Relaxed crystal structures

AgIrF6 (R-3), relaxed in r2SCAN:
{"group": "R-3", "cell": {"a": 5.176, "c": 15.009}, "sites": [["Ag", "3a", 0, 0, 0], ["Ir", "3b", 0, 0, 0.5], ["F", "18f", 0.0232, 0.3099, 0.4263]]}

Na2AgF4 (P21/c), relaxed in r2SCAN:
{"group": "P2_1/c", "cell": {"a": 3.305, "b": 10.306, "c": 6.121, "beta": 114.6}, "sites": [["Na", "4e", 0.257, 0.1496, 0.5343], ["Ag", "2a", 0, 0, 0], ["F", "4e", 0.0243, 0.6716, 0.6857], ["F", "4e", 0.4277, 0.5607, 0.2053]]}

Ag3Hf2F14 (P-1), relaxed in r2SCAN:
{"group": "P-1", "cell": {"a": 5.635, "b": 5.684, "c": 9.219, "alpha": 87.81, "beta": 88.49, "gamma": 71.95}, "sites": [["Ag", "1a", 0, 0, 0], ["Ag", "2i", 0.1833, 0.1924, 0.6078], ["Hf", "2i", 0.4052, 0.4063, 0.2138], ["F", "1b", 0, 0, 0.5], ["F", "1e", 0.5, 0.5, 0], ["F", "2i", 0.1569, 0.2851, 0.1265], ["F", "2i", 0.1591, 0.5094, 0.3899], ["F", "2i", 0.1719, 0.7638, 0.1729], ["F", "2i", 0.3102, 0.8969, 0.8574], ["F", "2i", 0.3583, 0.421, 0.7123], ["F", "2i", 0.4963, 0.8598, 0.6184]]}

AgUF6 (P42/mcm), relaxed in r2SCAN:
{"group": "P4_2/mcm", "cell": {"a": 5.299, "c": 9.08}, "sites": [["Ag", "2b", 0, 0, 0.25], ["U", "2c", 0.5, 0.5, 0], ["F", "4i", 0.2221, 0.2221, 0], ["F", "8o", 0.2956, 0.2956, 0.3438]]}

Ag3F8 (P21/c), relaxed in r2SCAN:
{"group": "P2_1/c", "cell": {"a": 4.952, "b": 11.155, "c": 6.961, "beta": 128.99}, "sites": [["Ag", "2a", 0, 0, 0], ["Ag", "4e", 0.2506, 0.1855, 0.5218], ["F", "4e", 0.0522, 0.7183, 0.7695], ["F", "4e", 0.0894, 0.0347, 0.3373], ["F", "4e", 0.4173, 0.1679, 0.208], ["F", "4e", 0.4621, 0.5928, 0.6711]]}

K2AgF4 (P21/c), relaxed in r2SCAN:
{"group": "P2_1/c", "cell": {"a": 6.997, "b": 6.537, "c": 6.018, "beta": 115.23}, "sites": [["K", "4e", 0.2808, 0.0274, 0.6501], ["Ag", "2a", 0, 0, 0], ["F", "4e", 0.0514, 0.7247, 0.7686], ["F", "4e", 0.3274, 0.0711, 0.1506]]}

AgNiF3 (Cmcm), relaxed in r2SCAN:
{"group": "Cmcm", "cell": {"a": 3.006, "b": 10.554, "c": 7.57}, "sites": [["Ag", "4c", 0, 0.2543, 0.25], ["Ni", "4a", 0, 0, 0], ["F", "4c", 0, 0.9461, 0.25], ["F", "8f", 0, 0.3757, 0.5427]]}

AgTiF6 (P-1), relaxed in r2SCAN:
{"group": "P-1", "cell": {"a": 5.07, "b": 5.2, "c": 5.788, "alpha": 93.59, "beta": 116.8, "gamma": 119.23}, "sites": [["Ag", "1a", 0, 0, 0], ["Ti", "1g", 0, 0.5, 0.5], ["F", "2i", 0.1271, 0.3988, 0.2635], ["F", "2i", 0.1506, 0.2946, 0.7118], ["F", "2i", 0.474, 0.8818, 0.7291]]}

AgSnF6 (P-1), relaxed in r2SCAN:
{"group": "P-1", "cell": {"a": 5.149, "b": 5.178, "c": 5.634, "alpha": 65.56, "beta": 88.92, "gamma": 60.87}, "sites": [["Ag", "1a", 0, 0, 0], ["Sn", "1f", 0.5, 0, 0.5], ["F", "2i", 0.1235, 0.1353, 0.2654], ["F", "2i", 0.2487, 0.1652, 0.7378], ["F", "2i", 0.4368, 0.4367, 0.2791]]}
